Relaxed structures: Fm-3m HfO2(111) on F-43m CdTe(111)B

7 cells of HfO2(111) on 4 of CdTe(111)B, with [12-3] along [10-1]; the film is strained by −2.1% and −2.1% in the plane and +2.7% along its normal. The learned potential PET-MAD placed the film on the substrate, for up to three pairs of terminations. DFT then relaxed up to 6 Å on each side of the interface, with the rest of the substrate held and the rest of the film rigid, and the same atoms of each slab alone.

The interface (24 Cd, 49 Hf, 98 O and 24 Te atoms), relaxed in r2SCAN+rVV10:
195
Lattice="9.2304 0 0 4.6152 7.9938 0 0 0 56" pbc="T T F"
Cd 11.536 4.221 7.035
Te 8.969 5.186 7.048
Cd 9.428 7.893 7.034
Cd 13.668 7.9 7.034
Te 2.317 1.34 7.083
Te 6.928 1.641 7.057
Te 4.873 5.19 7.053
Cd 2.31 1.333 9.927
Cd 6.924 1.347 9.881
Cd 4.63 5.322 9.877
Cd 9.219 5.322 9.875
Te 4.615 2.665 10.849
Te 9.23 2.665 10.849
Te 6.923 6.662 10.849
Te 11.538 6.662 10.849
Cd 4.615 2.665 13.676
Cd 9.23 2.665 13.676
Cd 6.923 6.662 13.676
Cd 11.538 6.662 13.676
Te 0 0 14.618
Te 4.615 0 14.618
Te 2.308 3.997 14.618
Te 6.923 3.997 14.618
Cd 0 0 17.444
Cd 4.615 0 17.444
Cd 2.308 3.997 17.444
Cd 6.923 3.997 17.444
Te 2.308 1.332 18.386
Te 6.923 1.332 18.386
Te 4.615 5.329 18.386
Te 9.23 5.329 18.386
Cd 2.308 1.332 21.212
Cd 6.923 1.332 21.212
Cd 4.615 5.329 21.212
Cd 9.23 5.329 21.212
Te 4.607 2.661 22.125
Te 9.231 2.67 22.113
Te 11.538 6.656 22.127
Te 6.922 6.663 22.244
Cd 4.452 2.718 24.934
Cd 9.363 2.799 24.916
Cd 11.589 6.49 24.937
Cd 6.987 6.718 25.077
Te 9.211 0.07 25.945
Te 6.877 3.971 25.935
Te 4.733 0.011 26.019
Te 2.306 3.992 26.193
Cd 6.991 1.397 27.038
O 6.887 1.377 29.267
O 3.553 0.238 29.427
O 10.171 2.512 29.415
O 4.237 3.66 29.416
O 7.549 4.811 29.428
O 10.828 5.936 29.409
O 4.898 7.063 29.433
Hf 8.89 0.979 30.233
Hf 2.932 2.142 30.207
Hf 6.205 3.318 30.227
Hf 9.509 4.4 30.21
Hf 3.562 5.569 30.209
Hf 6.871 6.702 30.232
Hf 10.135 7.812 30.214
O 1.591 0.617 30.998
O 4.956 1.745 30.966
O 8.161 2.852 30.978
O 11.487 4.037 30.998
O 5.555 5.169 30.995
O 8.863 6.327 30.991
O 12.119 7.513 30.972
O 8.858 0.986 32.415
O 2.945 2.124 32.38
O 6.212 3.285 32.415
O 9.489 4.407 32.384
O 3.575 5.587 32.381
O 6.875 6.701 32.398
O 10.159 7.839 32.416
Hf 1.603 0.612 33.18
Hf 4.901 1.75 33.167
Hf 8.187 2.893 33.17
Hf 11.489 4.038 33.162
Hf 5.551 5.182 33.181
Hf 8.851 6.319 33.18
Hf 12.143 7.469 33.169
O 3.573 0.23 33.948
O 6.873 1.373 33.941
O 10.183 2.52 33.931
O 4.224 3.666 33.934
O 7.532 4.801 33.947
O 10.829 5.927 33.934
O 4.898 7.082 33.946
O 1.599 0.612 35.41
O 4.895 1.754 35.41
O 8.192 2.896 35.41
O 11.488 4.037 35.41
O 5.554 5.179 35.41
O 8.851 6.322 35.41
O 12.148 7.463 35.41
Hf 3.576 0.231 36.175
Hf 6.873 1.373 36.175
Hf 10.169 2.515 36.175
Hf 4.236 3.657 36.175
Hf 7.532 4.799 36.175
Hf 10.829 5.941 36.175
Hf 4.895 7.083 36.175
O 8.851 0.992 36.939
O 2.917 2.134 36.939
O 6.213 3.276 36.939
O 9.51 4.418 36.939
O 3.576 5.56 36.939
O 6.873 6.702 36.939
O 10.169 7.844 36.939
O 3.576 0.231 38.397
O 6.873 1.373 38.397
O 10.17 2.515 38.397
O 4.236 3.657 38.397
O 7.532 4.799 38.397
O 10.829 5.941 38.397
O 4.895 7.083 38.397
Hf 8.851 0.992 39.162
Hf 2.917 2.134 39.162
Hf 6.213 3.276 39.162
Hf 9.51 4.418 39.162
Hf 3.576 5.56 39.162
Hf 6.873 6.702 39.162
Hf 10.169 7.844 39.162
O 1.598 0.611 39.925
O 4.895 1.754 39.925
O 8.191 2.895 39.925
O 11.488 4.037 39.925
O 5.554 5.179 39.925
O 8.851 6.321 39.925
O 12.147 7.463 39.925
O 8.851 0.992 41.384
O 2.917 2.134 41.384
O 6.214 3.276 41.384
O 9.51 4.418 41.384
O 3.576 5.56 41.384
O 6.873 6.702 41.384
O 10.17 7.844 41.384
Hf 1.598 0.611 42.148
Hf 4.895 1.753 42.148
Hf 8.191 2.895 42.148
Hf 11.488 4.037 42.148
Hf 5.554 5.179 42.148
Hf 8.851 6.321 42.148
Hf 12.147 7.463 42.148
O 3.576 0.231 42.912
O 6.873 1.373 42.912
O 10.169 2.515 42.912
O 4.236 3.657 42.912
O 7.532 4.799 42.912
O 10.829 5.941 42.912
O 4.895 7.083 42.912
O 1.599 0.611 44.38
O 4.896 1.753 44.38
O 8.193 2.895 44.38
O 11.489 4.037 44.38
O 5.555 5.179 44.38
O 8.852 6.321 44.38
O 12.148 7.463 44.38
Hf 3.574 0.229 45.144
Hf 6.87 1.371 45.144
Hf 10.167 2.513 45.144
Hf 4.233 3.655 45.144
Hf 7.53 4.797 45.144
Hf 10.826 5.939 45.144
Hf 4.892 7.081 45.144
O 8.852 0.991 45.917
O 2.918 2.133 45.917
O 6.215 3.275 45.917
O 9.511 4.417 45.917
O 3.577 5.559 45.917
O 6.874 6.701 45.917
O 10.171 7.843 45.917
O 3.578 0.23 47.327
O 6.875 1.372 47.327
O 10.171 2.514 47.327
O 4.237 3.656 47.327
O 7.534 4.798 47.327
O 10.831 5.94 47.327
O 4.897 7.082 47.327
Hf 8.85 0.989 48.092
Hf 2.916 2.131 48.092
Hf 6.212 3.273 48.092
Hf 9.509 4.415 48.092
Hf 3.575 5.557 48.092
Hf 6.872 6.699 48.092
Hf 10.168 7.841 48.092
O 1.6 0.612 48.929
O 4.897 1.754 48.929
O 8.194 2.896 48.929
O 11.49 4.038 48.929
O 5.556 5.18 48.929
O 8.853 6.322 48.929
O 12.149 7.464 48.929

The strained slab of Fm-3m HfO2(111) alone (49 Hf and 98 O atoms), relaxed in r2SCAN+rVV10:
147
Lattice="9.2304 0 0 4.6152 7.9938 0 0 0 33.6" pbc="T T F"
O 3.576 0.231 7.03
O 6.873 1.372 7.028
O 10.169 2.515 7.03
O 4.235 3.655 7.03
O 7.533 4.797 7.03
O 10.829 5.939 7.029
O 4.894 7.081 7.029
Hf 8.849 0.991 7.861
Hf 2.916 2.133 7.861
Hf 6.213 3.275 7.861
Hf 9.508 4.417 7.861
Hf 3.575 5.559 7.861
Hf 6.871 6.701 7.862
Hf 10.168 7.843 7.861
O 1.597 0.611 8.628
O 4.895 1.752 8.628
O 8.191 2.894 8.628
O 11.488 4.037 8.629
O 5.554 5.178 8.627
O 8.85 6.321 8.627
O 12.146 7.463 8.627
O 8.85 0.992 10.04
O 2.916 2.133 10.039
O 6.213 3.276 10.04
O 9.508 4.418 10.039
O 3.576 5.561 10.039
O 6.872 6.702 10.039
O 10.168 7.844 10.04
Hf 1.597 0.611 10.812
Hf 4.893 1.753 10.812
Hf 8.19 2.895 10.812
Hf 11.486 4.037 10.812
Hf 5.553 5.179 10.812
Hf 8.85 6.321 10.812
Hf 12.146 7.463 10.813
O 3.575 0.231 11.58
O 6.872 1.373 11.581
O 10.169 2.515 11.58
O 4.234 3.657 11.58
O 7.531 4.799 11.581
O 10.828 5.94 11.58
O 4.894 7.082 11.581
O 1.597 0.612 13.049
O 4.894 1.754 13.049
O 8.19 2.896 13.049
O 11.487 4.038 13.049
O 5.553 5.18 13.049
O 8.85 6.322 13.049
O 12.146 7.464 13.049
Hf 3.575 0.231 13.814
Hf 6.871 1.373 13.814
Hf 10.168 2.515 13.814
Hf 4.234 3.657 13.814
Hf 7.531 4.799 13.814
Hf 10.827 5.941 13.814
Hf 4.893 7.083 13.814
O 8.849 0.993 14.578
O 2.915 2.135 14.578
O 6.212 3.276 14.578
O 9.509 4.418 14.578
O 3.575 5.56 14.578
O 6.871 6.702 14.578
O 10.168 7.844 14.578
O 3.575 0.231 16.036
O 6.872 1.373 16.036
O 10.168 2.515 16.036
O 4.234 3.657 16.036
O 7.531 4.799 16.036
O 10.827 5.941 16.036
O 4.894 7.083 16.036
Hf 8.849 0.993 16.801
Hf 2.915 2.135 16.801
Hf 6.212 3.276 16.801
Hf 9.509 4.418 16.801
Hf 3.575 5.56 16.801
Hf 6.871 6.702 16.801
Hf 10.168 7.844 16.801
O 1.597 0.612 17.564
O 4.893 1.754 17.564
O 8.19 2.896 17.564
O 11.486 4.038 17.564
O 5.553 5.18 17.564
O 8.849 6.322 17.564
O 12.146 7.464 17.564
O 8.85 0.993 19.023
O 2.916 2.135 19.023
O 6.212 3.277 19.023
O 9.509 4.419 19.023
O 3.575 5.561 19.023
O 6.872 6.702 19.023
O 10.168 7.844 19.023
Hf 1.597 0.612 19.787
Hf 4.893 1.754 19.787
Hf 8.19 2.896 19.787
Hf 11.486 4.038 19.787
Hf 5.553 5.18 19.787
Hf 8.849 6.322 19.787
Hf 12.146 7.464 19.787
O 3.575 0.231 20.551
O 6.871 1.373 20.551
O 10.168 2.515 20.551
O 4.234 3.657 20.551
O 7.531 4.799 20.551
O 10.827 5.941 20.551
O 4.893 7.083 20.551
O 1.598 0.611 22.018
O 4.894 1.753 22.018
O 8.191 2.895 22.018
O 11.488 4.037 22.018
O 5.554 5.179 22.018
O 8.85 6.321 22.018
O 12.147 7.463 22.018
Hf 3.572 0.23 22.783
Hf 6.869 1.371 22.783
Hf 10.165 2.514 22.783
Hf 4.231 3.655 22.783
Hf 7.528 4.797 22.783
Hf 10.825 5.939 22.783
Hf 4.891 7.081 22.783
O 8.85 0.992 23.556
O 2.917 2.134 23.556
O 6.213 3.276 23.556
O 9.51 4.418 23.556
O 3.576 5.559 23.556
O 6.872 6.701 23.556
O 10.169 7.843 23.556
O 3.577 0.23 24.966
O 6.873 1.372 24.966
O 10.17 2.514 24.966
O 4.236 3.656 24.966
O 7.533 4.798 24.966
O 10.829 5.94 24.966
O 4.895 7.082 24.966
Hf 8.848 0.989 25.73
Hf 2.914 2.131 25.73
Hf 6.211 3.273 25.73
Hf 9.507 4.415 25.73
Hf 3.573 5.557 25.73
Hf 6.87 6.699 25.73
Hf 10.167 7.841 25.73
O 1.599 0.612 26.568
O 4.896 1.754 26.568
O 8.192 2.896 26.568
O 11.489 4.038 26.568
O 5.555 5.18 26.568
O 8.851 6.322 26.568
O 12.148 7.464 26.568

The interface (24 Cd, 49 Hf, 98 O and 24 Te atoms), relaxed in r2SCAN+rVV10:
195
Lattice="9.2304 0 0 4.6152 7.9938 0 0 0 57.6" pbc="T T F"
Te 2.314 3.997 6.608
Cd 2.31 1.56 8.296
Cd 4.422 5.212 8.303
Cd 9.438 5.22 8.305
Te 6.926 6.665 8.96
Cd 6.931 1.343 9.413
Te 4.593 2.676 9.622
Te 9.264 2.684 9.621
Te 11.545 6.642 9.619
Cd 4.615 2.665 12.392
Cd 9.23 2.665 12.392
Cd 6.923 6.662 12.392
Cd 11.538 6.662 12.392
Te 0 0 13.334
Te 4.615 0 13.334
Te 2.308 3.997 13.334
Te 6.923 3.997 13.334
Cd 0 0 16.16
Cd 4.615 0 16.16
Cd 2.308 3.997 16.16
Cd 6.923 3.997 16.16
Te 2.308 1.332 17.102
Te 6.923 1.332 17.102
Te 4.615 5.329 17.102
Te 9.23 5.329 17.102
Cd 2.308 1.332 19.928
Cd 6.923 1.332 19.928
Cd 4.615 5.329 19.928
Cd 9.23 5.329 19.928
Te 4.615 2.665 20.871
Te 9.23 2.665 20.871
Te 6.923 6.662 20.871
Te 11.538 6.662 20.871
Cd 4.607 2.717 23.689
Cd 9.229 2.673 23.69
Cd 6.945 6.685 23.688
Cd 11.549 6.683 23.686
Te 6.928 4.021 24.533
Te 4.615 0.052 24.627
Te 0.027 0.015 24.653
Te 11.52 4.007 24.665
Cd 6.931 4.043 27.322
Cd 11.511 4.639 27.421
Cd 13.352 7.716 27.412
Cd 9.761 7.776 27.378
Te 6.964 1.488 28.551
Te 4.699 5.279 28.566
Te 9.108 5.377 28.554
O 8.266 0.337 31.506
O 2.312 1.5 31.471
O 5.594 2.652 31.491
O 8.905 3.756 31.499
O 2.94 4.923 31.502
O 6.29 6.084 31.49
O 9.575 7.234 31.496
Hf 4.293 1.123 32.326
Hf 7.592 2.26 32.309
Hf 10.88 3.403 32.329
Hf 4.947 4.543 32.298
Hf 8.245 5.694 32.304
Hf 11.542 6.829 32.326
Hf 5.611 7.968 32.329
O 6.273 0.748 33.087
O 9.569 1.872 33.094
O 3.627 3.026 33.086
O 6.925 4.167 33.071
O 10.209 5.309 33.087
O 4.297 6.434 33.085
O 7.596 7.596 33.09
O 4.293 1.124 34.5
O 7.589 2.269 34.494
O 10.883 3.406 34.499
O 4.954 4.54 34.496
O 8.238 5.687 34.496
O 11.544 6.829 34.492
O 5.611 7.965 34.5
Hf 6.271 0.743 35.268
Hf 9.564 1.881 35.271
Hf 3.633 3.025 35.27
Hf 6.927 4.166 35.263
Hf 10.219 5.307 35.268
Hf 4.293 6.443 35.267
Hf 7.588 7.59 35.271
O 8.246 0.358 36.035
O 2.312 1.501 36.037
O 5.611 2.641 36.041
O 8.907 3.785 36.039
O 2.971 4.928 36.037
O 6.267 6.068 36.041
O 9.567 7.211 36.035
O 6.269 0.739 37.507
O 9.565 1.881 37.507
O 3.632 3.023 37.507
O 6.928 4.165 37.507
O 10.225 5.307 37.507
O 4.291 6.449 37.507
O 7.588 7.591 37.507
Hf 8.247 0.358 38.271
Hf 2.313 1.5 38.271
Hf 5.609 2.642 38.271
Hf 8.906 3.784 38.271
Hf 2.972 4.926 38.271
Hf 6.269 6.068 38.271
Hf 9.565 7.21 38.271
O 4.291 1.119 39.035
O 7.587 2.261 39.035
O 10.884 3.403 39.035
O 4.95 4.545 39.035
O 8.247 5.687 39.035
O 11.543 6.829 39.035
O 5.609 7.971 39.035
O 8.247 0.358 40.493
O 2.313 1.5 40.493
O 5.609 2.642 40.493
O 8.906 3.784 40.493
O 2.972 4.926 40.493
O 6.269 6.068 40.493
O 9.565 7.21 40.493
Hf 4.291 1.119 41.258
Hf 7.587 2.261 41.258
Hf 10.884 3.403 41.258
Hf 4.95 4.545 41.258
Hf 8.247 5.687 41.258
Hf 11.543 6.829 41.258
Hf 5.609 7.971 41.258
O 6.269 0.739 42.021
O 9.565 1.881 42.021
O 3.631 3.023 42.021
O 6.928 4.165 42.021
O 10.225 5.307 42.021
O 4.291 6.449 42.021
O 7.587 7.59 42.021
O 4.291 1.119 43.48
O 7.588 2.261 43.48
O 10.884 3.403 43.48
O 4.95 4.545 43.48
O 8.247 5.687 43.48
O 11.543 6.829 43.48
O 5.609 7.971 43.48
Hf 6.269 0.739 44.245
Hf 9.565 1.881 44.245
Hf 3.631 3.023 44.245
Hf 6.928 4.165 44.245
Hf 10.225 5.306 44.245
Hf 4.291 6.449 44.245
Hf 7.587 7.59 44.245
O 8.247 0.358 45.008
O 2.313 1.5 45.008
O 5.609 2.642 45.008
O 8.906 3.784 45.008
O 2.972 4.926 45.008
O 6.269 6.068 45.008
O 9.565 7.21 45.008
O 6.27 0.738 46.476
O 9.566 1.88 46.476
O 3.632 3.022 46.476
O 6.929 4.164 46.476
O 10.226 5.306 46.476
O 4.292 6.448 46.476
O 7.588 7.59 46.476
Hf 8.244 0.356 47.24
Hf 2.31 1.498 47.24
Hf 5.607 2.64 47.24
Hf 8.903 3.782 47.24
Hf 2.97 4.924 47.24
Hf 6.266 6.066 47.24
Hf 9.563 7.208 47.24
O 4.292 1.118 48.013
O 7.588 2.26 48.013
O 10.885 3.402 48.013
O 4.951 4.544 48.013
O 8.248 5.686 48.013
O 11.544 6.828 48.013
O 5.611 7.97 48.013
O 8.248 0.357 49.423
O 2.315 1.499 49.423
O 5.611 2.641 49.423
O 8.908 3.783 49.423
O 2.974 4.925 49.423
O 6.271 6.067 49.423
O 9.567 7.209 49.423
Hf 4.289 1.116 50.188
Hf 7.586 2.258 50.188
Hf 10.883 3.4 50.188
Hf 4.949 4.542 50.188
Hf 8.245 5.684 50.188
Hf 11.542 6.826 50.188
Hf 5.608 7.968 50.188
O 6.271 0.739 51.026
O 9.567 1.881 51.026
O 3.634 3.023 51.026
O 6.93 4.165 51.026
O 10.227 5.307 51.026
O 4.293 6.449 51.026
O 7.589 7.591 51.026
